Relaxed structures from a DFT study of interstitial H in amorphous In-Ga oxide (In:Ga = 1:1)

They can include metastable forms and reference structures, such as a clean host or a free molecule. Learned potentials proposed many of the starting structures, and made any amorphous part.

A periodic cell (Ga36HIn36O108, charge +1), relaxed in r2SCAN:
181
Lattice="13.2056 0 0 0 13.2056 0 0 0 13.2056" pbc="T T T"
Ga 1.878 6.509 0.15
In 10.584 4.588 0.485
In 1.117 3.315 0.619
O 6.391 8.411 0.577
Ga 12.52 8.659 0.602
O 4.58 3.234 0.845
O 9.215 6.368 0.84
O 7.313 3.055 0.911
O 9.895 2.469 1.013
In 6.521 12.698 0.958
Ga 6.124 4.463 1.056
O 2.845 7.735 1.101
Ga 2.327 9.501 1.072
O 1.679 11.83 1.406
O 4.534 0.121 1.498
O 1.772 5.173 1.451
H 3.89 5.484 1.465
O 11.771 11.22 1.462
In 11.586 1.484 1.629
O 4.77 5.835 1.68
O 0.57 9.435 1.694
Ga 7.524 9.444 1.651
O 7.769 11.259 1.736
O 9.343 9.255 1.822
O 2.231 1.87 1.854
In 4.791 8.127 1.949
Ga 4.076 1.875 2.001
Ga 9.972 7.536 2.054
O 11.782 7.878 2.098
O 3.72 9.976 2.185
In 8.475 1.943 2.415
O 13.072 2.826 2.442
In 9.778 11.324 2.364
Ga 0.152 11.582 2.436
O 10.593 4.874 2.545
O 10.074 0.256 2.657
O 6.957 0.625 2.743
In 3.599 11.931 2.713
O 6.811 4.969 2.767
O 12.91 0.168 2.92
O 6.481 8.926 3.082
Ga 0.989 1.51 3.176
In 2.25 5.862 3.445
Ga 12.945 8.685 3.414
In 8.703 5.119 3.702
Ga 5.348 5.681 3.694
O 9.303 7.143 3.709
O 4.009 7.199 3.742
O 4.536 1.897 3.812
In 12.085 4.196 3.78
O 0.893 7.391 3.955
O 0.197 10.536 4
O 8.702 3.046 4.132
O 3.873 4.592 4.07
Ga 5.92 0.684 4.244
O 2.189 12.422 4.162
In 11.173 0.163 4.504
O 10.355 11.249 4.48
O 4.915 12.299 4.467
O 11.465 2.338 4.62
O 0.832 4.696 4.594
Ga 7.042 8.433 4.736
O 6.478 6.682 4.832
O 1.589 1.819 4.852
O 11.703 8.763 4.857
O 11.542 5.68 5.2
Ga 10.13 7.769 5.249
Ga 4.261 3.212 5.283
O 7.51 11.757 5.311
O 8.636 9.015 5.427
Ga 1.529 11.091 5.438
Ga 2.731 0.473 5.463
Ga 9.808 2.498 5.484
In 3.973 8.091 5.633
Ga 11.966 10.558 5.613
O 9.534 0.685 5.749
Ga 5.768 11.177 5.705
O 6.663 1.217 5.835
O 8.796 5.35 5.767
In 0.165 6.533 5.761
O 5.717 9.321 5.758
Ga 9.058 10.759 5.849
O 12.5 12.459 5.767
O 5.894 3.848 5.859
O 2.812 9.81 5.906
In 1.037 3.371 6.214
O 2.304 6.849 6.318
O 3.844 1.604 6.363
Ga 7.972 0.089 6.52
In 6.913 5.666 6.645
O 0.318 10.366 6.717
O 3.065 3.938 6.787
O 2.146 12.467 6.755
In 10.49 5.19 7.002
O 10.421 7.372 6.993
O 10.649 10.395 7.032
O 10.165 3.111 7.147
O 4.867 6.602 7.052
Ga 6.686 2.716 7.155
Ga 3.286 5.698 7.417
O 0.319 1.948 7.512
O 13.145 4.793 7.492
O 0.055 7.715 7.49
O 5.437 11.691 7.459
O 8.564 11.743 7.547
In 1.706 9.017 7.618
In 13.054 13.149 7.644
O 7.417 7.239 7.997
O 7.827 1.309 8.093
Ga 3.548 2.298 8.128
O 7.43 4.218 8.08
In 11.442 8.626 8.332
In 3.503 11.99 8.298
O 11.027 0.053 8.407
O 5.316 2.693 8.475
O 3.569 8.729 8.585
Ga 10.255 11.596 8.573
In 5.524 7.932 8.684
In 9.814 1.792 8.79
In 6.989 11.252 8.93
O 10.177 5.73 8.971
In 0.55 6.242 9.006
In 13.093 3.238 9.141
O 2.617 5.81 9.107
Ga 8.814 7.016 9.139
O 3.581 0.669 9.174
O 2.271 2.937 9.337
O 0.923 12.447 9.291
O 9.7 8.556 9.526
O 11.574 10.542 9.572
O 1.217 9.597 9.661
O 11.034 3.268 9.787
O 6.368 9.511 9.772
In 6.142 1.394 9.855
O 12.464 7.547 9.908
In 6.588 4.614 9.968
O 5.533 6.356 10.017
Ga 0.1 10.991 10.082
O 3.825 11.157 10.141
O 8.951 11.43 10.067
O 6.422 12.655 10.309
In 1.836 1.051 10.437
O 13.098 1.627 10.474
O 0.557 4.753 10.478
Ga 2.465 4.455 10.587
Ga 10.107 4.844 10.581
In 3.056 9.283 10.624
O 7.327 2.854 10.679
O 8.329 5.92 10.685
O 9.682 1.066 10.895
O 4.457 4.189 11
In 9.87 9.725 11.22
In 4.561 12.528 11.514
Ga 8.936 12.683 11.48
Ga 4.653 6.233 11.633
Ga 12.115 7.181 11.603
O 5.034 1.355 11.724
In 11.474 2.124 11.652
O 4.485 8.178 11.686
O 11.05 5.791 11.911
O 2.82 5.917 11.921
In 6.144 9.492 11.885
O 13.179 11.389 11.948
O 9.721 3.684 11.984
O 8.166 8.863 12.03
O 2.557 13.111 12.009
O 2.296 2.966 12.096
Ga 4.166 2.857 12.255
In 8.255 2.32 12.436
O 11.406 8.78 12.374
O 10.045 11.494 12.436
O 2.4 10.107 12.543
In 7.883 6.867 12.557
O 6.198 5.575 12.68
Ga 1.627 11.775 12.746
O 7.896 0.275 12.798
O 5.606 11.291 12.821
O 0.287 7.304 12.886
Ga 11.718 11.966 12.944
O 11.973 0.545 13.046
O 12.333 3.346 13.179

A periodic cell (Ga36HIn36O108, charge +1), relaxed in HSE06:
181
Lattice="13.2056 0 0 0 13.2056 0 0 0 13.2056" pbc="T T T"
Ga 1.896 6.516 0.167
In 10.607 4.591 0.489
In 1.125 3.345 0.641
O 6.367 8.459 0.58
Ga 12.53 8.64 0.597
O 4.626 3.217 0.846
O 9.235 6.383 0.837
O 7.357 3.093 0.912
In 6.53 12.71 0.931
O 9.909 2.461 1.018
Ga 6.14 4.474 1.069
O 2.87 7.765 1.069
Ga 2.328 9.521 1.06
O 1.675 11.821 1.392
O 4.549 0.122 1.51
O 1.788 5.195 1.482
H 3.895 5.495 1.507
O 11.768 11.232 1.464
In 11.589 1.467 1.628
O 4.777 5.837 1.708
O 0.575 9.422 1.688
Ga 7.508 9.465 1.658
O 7.774 11.276 1.717
O 9.321 9.262 1.842
O 2.242 1.897 1.873
Ga 4.087 1.877 2.003
In 4.781 8.143 1.96
Ga 9.968 7.551 2.061
O 11.773 7.898 2.094
O 3.723 9.994 2.168
In 8.486 1.961 2.415
O 13.062 2.809 2.435
In 9.776 11.325 2.367
Ga 0.156 11.574 2.433
O 10.604 4.858 2.547
O 10.084 0.249 2.65
O 6.973 0.645 2.715
In 3.615 11.934 2.712
O 6.823 4.987 2.781
O 12.922 0.16 2.913
O 6.48 8.914 3.08
Ga 0.986 1.511 3.173
Ga 12.941 8.674 3.421
In 2.24 5.85 3.499
In 8.714 5.12 3.708
Ga 5.34 5.686 3.693
O 9.338 7.13 3.721
O 3.985 7.205 3.739
O 4.569 1.907 3.803
In 12.079 4.162 3.79
O 0.833 7.341 3.975
O 0.208 10.526 3.991
O 8.734 3.052 4.124
O 3.881 4.596 4.099
Ga 5.943 0.684 4.228
O 2.217 12.392 4.168
O 4.955 12.291 4.429
In 11.166 0.152 4.49
O 10.344 11.253 4.468
O 11.464 2.306 4.613
O 0.83 4.645 4.59
Ga 7.009 8.434 4.744
O 11.676 8.796 4.835
O 1.563 1.785 4.86
O 6.43 6.694 4.855
Ga 10.107 7.832 5.249
Ga 4.281 3.193 5.285
O 11.559 5.572 5.262
O 7.524 11.762 5.307
O 8.606 9.029 5.422
Ga 1.537 11.059 5.429
Ga 2.707 0.453 5.476
Ga 9.819 2.479 5.48
In 3.957 8.059 5.644
Ga 11.96 10.562 5.615
O 9.537 0.675 5.741
O 5.681 9.328 5.728
Ga 5.788 11.176 5.673
O 6.671 1.21 5.831
O 8.731 5.361 5.764
In 0.161 6.468 5.795
Ga 9.057 10.769 5.842
O 12.476 12.458 5.765
O 5.896 3.836 5.884
O 2.774 9.745 5.91
In 1.065 3.352 6.221
O 3.829 1.588 6.347
O 2.312 6.757 6.26
Ga 7.979 0.097 6.526
In 6.872 5.674 6.665
O 0.306 10.368 6.704
O 2.175 12.415 6.749
O 3.085 3.902 6.806
In 10.396 5.201 6.99
O 10.441 7.376 6.965
O 10.631 10.395 7.021
O 10.139 3.119 7.137
O 4.85 6.61 7.081
Ga 6.687 2.712 7.175
Ga 3.279 5.67 7.416
O 5.467 11.667 7.429
O 0.32 1.948 7.525
O 0.055 4.787 7.509
O 0.079 7.704 7.488
In 1.68 9.048 7.639
O 8.551 11.745 7.551
In 13.002 13.168 7.627
O 7.392 7.24 8.024
O 7.855 1.334 8.089
Ga 3.548 2.287 8.129
O 7.38 4.237 8.106
In 11.436 8.591 8.342
In 3.573 11.989 8.252
O 10.998 0.048 8.397
O 5.319 2.629 8.48
O 3.539 8.716 8.593
Ga 10.24 11.584 8.567
In 5.496 7.929 8.719
In 9.837 1.804 8.787
In 6.995 11.247 8.926
O 10.13 5.726 8.959
In 0.597 6.246 9.009
O 3.51 0.644 9.12
In 13.125 3.258 9.15
O 2.644 5.8 9.115
Ga 8.778 7.014 9.176
O 0.819 12.463 9.276
O 2.291 2.924 9.369
O 9.703 8.536 9.541
O 11.552 10.52 9.556
O 1.199 9.612 9.668
O 11.054 3.281 9.775
O 6.345 9.528 9.769
In 6.186 1.418 9.89
O 12.47 7.515 9.894
In 6.592 4.627 10.001
O 5.563 6.372 10.053
Ga 0.065 10.991 10.078
O 3.781 11.174 10.108
O 8.943 11.438 10.073
O 6.346 12.663 10.231
In 1.8 0.989 10.364
O 13.112 1.667 10.49
O 0.576 4.768 10.476
Ga 2.474 4.448 10.614
Ga 10.127 4.849 10.58
In 3.044 9.308 10.616
O 7.333 2.878 10.723
O 8.337 5.917 10.717
O 9.712 1.08 10.888
O 4.483 4.204 11.016
In 9.862 9.715 11.223
In 4.541 12.537 11.471
Ga 8.985 12.697 11.477
Ga 4.656 6.255 11.647
Ga 12.131 7.177 11.596
O 5.003 1.358 11.694
In 11.496 2.148 11.657
O 4.483 8.207 11.652
O 11.061 5.794 11.909
O 2.834 5.933 11.933
In 6.137 9.504 11.883
O 13.175 11.404 11.94
O 9.762 3.679 11.987
O 8.152 8.854 12.016
O 2.537 13.115 11.968
O 2.315 3.041 12.146
Ga 4.171 2.868 12.26
O 11.425 8.777 12.36
O 10.066 11.488 12.414
In 8.293 2.333 12.454
O 2.394 10.123 12.532
In 7.89 6.875 12.573
O 7.889 0.288 12.749
O 6.199 5.618 12.716
Ga 1.624 11.786 12.734
O 5.617 11.329 12.773
O 0.294 7.288 12.889
Ga 11.725 11.969 12.948
O 11.95 0.551 13.041
O 12.352 3.365 13.182

A periodic cell (Ga36HIn36O108, charge -1), relaxed in r2SCAN:
181
Lattice="13.2056 0 0 0 13.2056 0 0 0 13.2056" pbc="T T T"
O 12.098 3.161 0.057
Ga 1.719 6.254 0.169
In 10.497 4.615 0.489
In 0.984 3.408 0.577
O 6.386 8.43 0.564
Ga 12.52 8.885 0.637
O 4.376 3.258 0.813
O 7.094 3.31 0.781
Ga 5.788 4.555 0.827
O 9.136 6.397 0.868
O 2.958 7.488 0.96
Ga 2.422 9.225 0.976
In 6.561 12.768 1.016
O 9.597 2.567 1.13
O 11.861 11.008 1.384
O 1.71 11.938 1.418
O 4.546 0.127 1.548
In 11.346 1.529 1.563
O 1.72 5.112 1.689
O 0.724 9.443 1.733
Ga 7.49 9.461 1.668
O 2.128 1.882 1.784
O 9.31 9.223 1.829
O 7.759 11.276 1.785
Ga 3.956 1.869 2.003
O 5.459 5.87 2.037
In 4.855 7.929 2.016
O 3.789 9.87 2.043
Ga 10.01 7.501 2.078
O 11.777 8.041 2.107
In 9.81 11.246 2.35
O 12.918 2.723 2.431
Ga 0.228 11.487 2.422
O 10.805 5.177 2.46
O 10.2 0.097 2.623
In 8.082 2.561 2.571
In 3.622 11.807 2.644
O 7.004 0.82 2.725
O 12.92 0.044 2.93
Ga 0.912 1.448 3.095
O 6.506 8.9 3.109
O 7.237 4.314 3.376
Ga 12.987 8.656 3.442
In 2.38 5.846 3.485
In 12.132 4.205 3.718
O 4.492 1.889 3.798
Ga 5.713 5.306 3.79
O 9.336 7.196 3.775
O 3.863 7.311 3.752
O 9.623 3.084 3.994
In 9.07 5.145 3.958
O 0.868 7.331 3.971
O 0.203 10.493 4.027
O 4.015 4.596 4.134
Ga 5.9 0.689 4.192
O 2.277 12.291 4.172
In 11.264 0.041 4.43
O 5.014 12.239 4.363
O 10.385 11.17 4.492
O 0.851 4.685 4.628
O 1.625 1.756 4.741
Ga 7.071 8.384 4.747
O 6.516 6.627 4.856
O 11.746 8.727 4.918
O 12.024 2.409 5.025
O 11.482 5.625 5.181
Ga 4.204 3.183 5.333
Ga 10.155 7.824 5.325
O 7.569 11.77 5.292
Ga 2.716 0.429 5.416
O 8.635 9.008 5.502
Ga 1.566 11.03 5.46
Ga 10.229 2.446 5.596
In 4.001 8.058 5.624
O 9.69 0.684 5.706
O 6.749 1.26 5.722
In 0.149 6.48 5.745
Ga 11.997 10.508 5.651
Ga 5.822 11.164 5.667
O 5.761 9.304 5.772
O 12.513 12.399 5.806
O 5.861 3.831 5.919
Ga 9.084 10.757 5.869
O 8.817 5.31 5.976
O 2.85 9.778 5.955
In 0.713 3.176 6.065
O 3.842 1.524 6.345
Ga 8.058 0.145 6.432
O 2.272 6.858 6.357
In 6.891 5.653 6.727
O 0.347 10.305 6.74
O 2.978 3.865 6.767
O 2.13 12.45 6.75
O 10.456 7.355 7.042
In 10.587 5.186 7.109
O 4.835 6.577 7.051
O 10.663 10.378 7.067
Ga 6.691 2.706 7.189
O 10.252 3.097 7.263
Ga 3.247 5.632 7.38
O 5.439 11.704 7.409
O 12.95 4.726 7.495
O 0.013 7.646 7.509
O 8.591 11.785 7.531
O 0.428 1.839 7.572
In 1.708 8.904 7.6
In 13.06 13.079 7.68
O 7.865 1.324 8.005
O 7.384 7.259 8.036
Ga 3.463 2.292 8.076
O 7.349 4.215 8.183
In 3.509 12.008 8.278
O 11.028 0.052 8.436
O 5.258 2.623 8.416
In 11.443 8.607 8.397
O 3.55 8.725 8.6
Ga 10.25 11.599 8.587
In 5.494 7.955 8.684
In 9.776 1.788 8.845
In 6.983 11.302 8.894
O 10.093 5.736 9.045
In 0.469 6.178 9.008
In 13.08 3.168 9.123
O 2.542 5.763 9.057
O 3.57 0.671 9.194
Ga 8.748 7.031 9.22
O 2.223 2.905 9.327
O 0.944 12.392 9.312
O 9.663 8.575 9.528
O 1.159 9.535 9.649
O 11.559 10.541 9.608
O 6.379 9.549 9.744
In 5.968 1.429 9.916
O 11.024 3.273 9.852
O 5.351 6.313 9.929
O 12.414 7.49 9.964
In 6.503 4.628 10.075
Ga 0.099 10.959 10.105
O 3.842 11.15 10.109
O 8.934 11.451 10.068
O 6.394 12.688 10.28
O 13.05 1.533 10.442
O 0.517 4.677 10.435
In 1.824 1.055 10.484
Ga 2.444 4.428 10.548
Ga 10.119 4.866 10.642
In 2.999 9.315 10.597
O 7.251 2.827 10.708
O 8.223 5.988 10.762
O 9.649 1.067 10.896
O 4.39 4.021 10.932
In 9.852 9.73 11.225
In 4.551 12.481 11.533
Ga 8.902 12.692 11.491
In 11.447 2.057 11.618
Ga 4.51 6.402 11.56
O 4.488 8.284 11.613
Ga 12.158 7.227 11.712
O 5.003 1.293 11.829
O 2.776 5.891 11.849
In 6.154 9.557 11.871
O 2.182 2.815 12.045
O 9.606 3.742 12.002
O 11.084 5.806 11.964
O 8.143 8.894 12.016
O 13.184 11.356 11.97
O 2.548 13.029 11.989
Ga 4.027 2.772 12.236
O 11.376 8.829 12.399
In 8.179 2.358 12.497
O 2.405 10.066 12.541
O 9.998 11.49 12.459
O 5.979 5.7 12.556
In 7.77 6.928 12.634
O 7.861 0.307 12.781
H 0.647 5.01 12.792
O 5.657 11.332 12.85
Ga 1.637 11.721 12.797
O 0.345 7.521 12.926
Ga 11.698 11.913 12.943
O 11.837 0.488 13.056

A periodic cell (Ga36HIn36O108, charge -1), relaxed in HSE06:
181
Lattice="13.2056 0 0 0 13.2056 0 0 0 13.2056" pbc="T T T"
O 12.093 3.159 0.058
Ga 1.752 6.243 0.179
In 10.503 4.617 0.486
In 0.987 3.41 0.575
O 6.388 8.453 0.565
Ga 12.543 8.816 0.626
O 4.393 3.244 0.808
O 7.103 3.346 0.777
Ga 5.777 4.566 0.828
O 9.161 6.422 0.855
O 2.979 7.506 0.936
Ga 2.426 9.235 0.972
In 6.566 12.782 0.991
O 9.584 2.57 1.136
O 11.848 11.038 1.412
O 1.706 11.916 1.42
O 4.553 0.121 1.56
In 11.329 1.542 1.559
O 1.738 5.118 1.701
O 0.717 9.419 1.713
Ga 7.482 9.483 1.676
O 2.13 1.894 1.796
O 7.763 11.296 1.771
O 9.298 9.245 1.853
Ga 3.958 1.865 2.005
O 5.442 5.874 2.044
In 4.852 7.933 2.021
O 3.793 9.88 2.033
Ga 9.997 7.528 2.083
O 11.771 8.033 2.105
O 12.906 2.717 2.423
In 9.808 11.261 2.369
Ga 0.221 11.489 2.428
O 10.796 5.13 2.463
O 10.225 0.101 2.631
In 8.067 2.59 2.568
In 3.629 11.805 2.647
O 6.998 0.849 2.696
O 12.937 0.039 2.955
Ga 0.904 1.456 3.093
O 6.514 8.883 3.104
O 7.248 4.35 3.365
Ga 12.982 8.65 3.445
In 2.38 5.839 3.506
In 12.143 4.208 3.712
O 3.839 7.327 3.746
O 4.505 1.899 3.792
Ga 5.718 5.315 3.792
O 9.366 7.182 3.781
O 9.573 3.085 4.02
In 9.079 5.144 3.978
O 0.837 7.304 3.974
O 0.223 10.481 4.018
Ga 5.907 0.689 4.173
O 4.026 4.609 4.16
O 2.308 12.271 4.19
O 5.051 12.226 4.324
In 11.273 0.034 4.432
O 10.382 11.176 4.493
O 0.852 4.665 4.631
O 1.595 1.742 4.75
Ga 7.057 8.385 4.754
O 6.502 6.632 4.872
O 11.729 8.749 4.902
O 12.012 2.419 5.006
O 11.5 5.592 5.2
Ga 4.224 3.179 5.342
Ga 10.153 7.84 5.33
O 7.588 11.763 5.293
Ga 2.683 0.425 5.429
O 8.628 9.004 5.5
Ga 1.578 11.009 5.461
Ga 10.228 2.445 5.592
In 3.993 8.044 5.624
Ga 5.839 11.167 5.643
O 9.709 0.682 5.701
O 6.746 1.234 5.715
O 5.743 9.312 5.742
Ga 11.997 10.507 5.659
In 0.158 6.458 5.756
O 12.501 12.395 5.817
O 5.885 3.817 5.922
Ga 9.089 10.752 5.871
O 8.809 5.342 5.987
O 2.837 9.743 5.971
In 0.675 3.163 6.06
O 3.821 1.518 6.334
O 2.28 6.819 6.332
Ga 8.073 0.149 6.421
In 6.885 5.659 6.742
O 0.348 10.295 6.726
O 3.013 3.856 6.78
O 2.14 12.428 6.757
O 10.491 7.354 7.035
In 10.573 5.193 7.11
O 4.835 6.592 7.061
O 10.655 10.373 7.067
Ga 6.698 2.698 7.2
O 10.26 3.109 7.252
Ga 3.257 5.625 7.374
O 5.455 11.689 7.385
O 12.974 4.723 7.502
O 0.037 7.642 7.507
O 8.584 11.783 7.535
O 0.385 1.847 7.571
In 1.701 8.919 7.616
In 13.034 13.088 7.681
O 7.914 1.354 7.97
Ga 3.46 2.293 8.072
O 7.367 7.255 8.067
O 7.295 4.229 8.205
In 3.562 12.045 8.246
O 11.015 0.04 8.433
O 5.264 2.552 8.401
In 11.446 8.588 8.409
O 3.526 8.69 8.623
Ga 10.237 11.588 8.588
In 5.479 7.952 8.709
In 9.809 1.786 8.827
In 6.982 11.31 8.889
O 10.048 5.714 9.043
In 0.499 6.171 8.993
In 13.103 3.179 9.137
O 2.556 5.755 9.05
O 3.515 0.675 9.182
O 2.218 2.904 9.324
Ga 8.728 7.026 9.251
O 0.868 12.415 9.32
O 9.679 8.549 9.551
O 11.543 10.524 9.604
O 1.149 9.556 9.654
O 6.361 9.569 9.739
O 11.039 3.271 9.849
O 12.427 7.46 9.945
In 5.961 1.467 9.962
O 5.345 6.321 9.957
In 6.504 4.651 10.103
Ga 0.076 10.967 10.11
O 3.81 11.166 10.071
O 8.923 11.46 10.075
O 6.322 12.709 10.208
O 0.542 4.69 10.428
In 1.813 1.048 10.482
O 13.06 1.565 10.463
Ga 2.466 4.426 10.538
Ga 10.14 4.849 10.637
In 2.992 9.345 10.587
O 7.234 2.852 10.746
O 8.206 6 10.789
O 9.672 1.076 10.88
O 4.396 3.981 10.914
In 9.856 9.721 11.231
In 4.538 12.475 11.497
Ga 8.949 12.705 11.493
In 11.453 2.06 11.621
Ga 4.513 6.451 11.583
O 4.488 8.322 11.598
Ga 12.167 7.205 11.69
O 4.983 1.275 11.836
O 2.807 5.87 11.864
In 6.164 9.569 11.867
O 9.614 3.741 12.004
O 11.093 5.79 11.954
O 8.14 8.892 12.005
O 13.178 11.369 11.978
O 2.541 13.01 11.969
O 2.184 2.797 12.056
Ga 4.019 2.763 12.238
O 11.401 8.811 12.386
O 10.021 11.482 12.437
In 8.186 2.374 12.513
O 2.393 10.065 12.534
O 5.968 5.733 12.577
In 7.771 6.941 12.649
O 7.862 0.319 12.748
H 0.676 4.978 12.793
O 5.672 11.356 12.807
Ga 1.633 11.718 12.798
O 0.346 7.465 12.917
Ga 11.703 11.913 12.967
O 11.797 0.492 13.062

A periodic cell (Ga36HIn36O108, charge +1), relaxed in r2SCAN:
181
Lattice="13.2056 0 0 0 13.2056 0 0 0 13.2056" pbc="T T T"
Ga 1.864 6.448 0.143
H 5.734 6.128 0.312
In 10.523 4.572 0.504
In 1.047 3.284 0.63
O 6.355 8.531 0.577
Ga 12.505 8.63 0.603
O 7.387 3.149 0.945
O 9.13 6.363 0.879
O 9.864 2.404 0.992
O 4.568 3.131 0.961
In 6.485 12.694 0.982
O 2.897 7.632 1.083
Ga 2.344 9.391 1.06
O 1.605 5.15 1.437
O 1.663 11.83 1.436
O 4.481 0.041 1.535
O 11.763 11.195 1.475
In 11.557 1.436 1.622
Ga 6.045 4.173 1.554
O 0.581 9.39 1.68
Ga 7.492 9.491 1.679
O 5.292 5.899 1.797
O 7.771 11.3 1.782
O 2.144 1.824 1.859
O 9.307 9.248 1.863
In 4.836 8.058 1.986
Ga 3.967 1.759 2.055
Ga 9.928 7.522 2.085
O 11.742 7.879 2.105
O 3.694 9.889 2.21
In 9.784 11.302 2.397
Ga 0.143 11.555 2.446
In 8.494 1.922 2.467
O 13.001 2.789 2.455
O 10.557 4.862 2.55
O 10.067 0.245 2.708
O 6.886 0.705 2.726
In 3.576 11.835 2.754
O 12.874 0.133 2.947
O 6.479 8.949 3.122
Ga 0.927 1.491 3.209
O 6.724 4.386 3.273
In 2.257 5.815 3.353
Ga 12.947 8.659 3.401
Ga 5.356 5.648 3.738
O 9.27 7.084 3.734
In 12.048 4.189 3.788
In 8.681 5.051 3.794
O 3.987 7.149 3.751
O 4.428 1.814 3.866
O 0.919 7.374 3.91
O 3.84 4.555 4.045
O 0.182 10.506 4
O 8.961 2.987 4.148
O 2.182 12.416 4.184
Ga 5.881 0.668 4.259
In 11.205 0.141 4.53
O 10.381 11.224 4.5
O 4.941 12.242 4.458
O 0.799 4.702 4.588
O 11.648 2.332 4.807
O 6.552 6.642 4.792
Ga 7.067 8.41 4.752
O 1.567 1.815 4.864
O 11.721 8.705 4.874
O 11.51 5.723 5.187
Ga 4.193 3.208 5.303
Ga 10.149 7.693 5.261
O 7.537 11.738 5.313
O 8.668 8.989 5.427
Ga 2.715 0.48 5.478
Ga 1.515 11.095 5.455
Ga 9.937 2.456 5.583
In 3.942 8.097 5.598
Ga 11.971 10.514 5.616
In 0.163 6.558 5.712
Ga 5.797 11.139 5.703
O 9.584 0.652 5.801
O 6.679 1.212 5.819
O 8.812 5.285 5.841
O 5.733 9.281 5.794
O 12.529 12.425 5.786
O 2.811 9.817 5.879
Ga 9.075 10.729 5.866
O 5.799 3.831 5.956
In 0.928 3.35 6.198
O 3.824 1.597 6.403
O 2.26 6.899 6.365
Ga 7.982 0.077 6.518
In 6.897 5.63 6.645
O 0.319 10.324 6.714
O 2.978 3.935 6.785
O 2.14 12.461 6.774
In 10.548 5.171 7.045
O 4.836 6.601 6.98
O 10.377 7.348 7.029
O 10.663 10.382 7.051
Ga 6.65 2.686 7.18
O 10.208 3.093 7.239
Ga 3.264 5.698 7.406
O 5.463 11.689 7.448
O 13.012 4.753 7.501
O 0.003 7.685 7.483
O 0.362 1.921 7.566
In 1.692 8.963 7.587
O 8.569 11.726 7.556
In 13.033 13.14 7.66
O 7.396 7.235 7.955
O 7.799 1.282 8.102
Ga 3.506 2.309 8.148
O 7.426 4.182 8.085
In 11.418 8.611 8.343
In 3.536 11.986 8.276
O 11.014 0.054 8.444
O 5.279 2.709 8.52
O 3.562 8.783 8.544
In 5.513 7.976 8.604
Ga 10.243 11.597 8.585
In 9.767 1.778 8.842
In 6.992 11.269 8.947
O 10.145 5.713 9
In 0.499 6.213 8.988
O 2.561 5.777 9.087
Ga 8.791 7.008 9.099
O 3.567 0.66 9.179
In 13.041 3.212 9.161
O 0.876 12.432 9.313
O 2.257 2.92 9.396
O 9.667 8.546 9.528
O 1.17 9.572 9.637
O 11.536 10.531 9.608
O 10.996 3.252 9.848
O 5.395 6.307 9.821
O 6.368 9.512 9.753
In 6.079 1.398 9.898
In 6.506 4.593 9.919
O 12.43 7.522 9.913
Ga 0.074 10.967 10.099
O 3.794 11.186 10.141
O 8.932 11.453 10.085
O 6.377 12.659 10.324
In 1.803 0.994 10.417
O 13.083 1.623 10.515
O 0.493 4.737 10.477
Ga 2.397 4.434 10.613
Ga 10.056 4.838 10.603
In 3.005 9.323 10.585
O 7.274 2.863 10.703
O 8.241 5.924 10.66
O 9.646 1.067 10.935
O 4.468 4.225 11.066
In 9.882 9.74 11.204
Ga 4.52 6.327 11.432
In 4.519 12.54 11.539
Ga 8.909 12.678 11.519
Ga 12.096 7.159 11.611
O 4.449 8.229 11.571
In 11.443 2.102 11.677
O 4.989 1.374 11.776
O 2.726 5.969 11.825
O 10.955 5.827 11.942
In 6.116 9.513 11.871
O 9.646 3.709 12.011
O 8.161 8.931 12.026
O 13.175 11.345 11.969
O 2.513 13.1 12.028
O 2.295 3.033 12.156
Ga 4.159 2.901 12.322
In 8.214 2.318 12.45
O 11.389 8.769 12.377
In 7.967 6.938 12.499
O 10.031 11.494 12.456
O 6.044 5.986 12.58
O 2.402 10.084 12.563
O 7.85 0.281 12.816
O 5.586 11.309 12.823
Ga 1.618 11.744 12.786
O 0.271 7.28 12.888
Ga 11.715 11.934 12.953
O 11.986 0.513 13.05
O 12.272 3.337 13.183
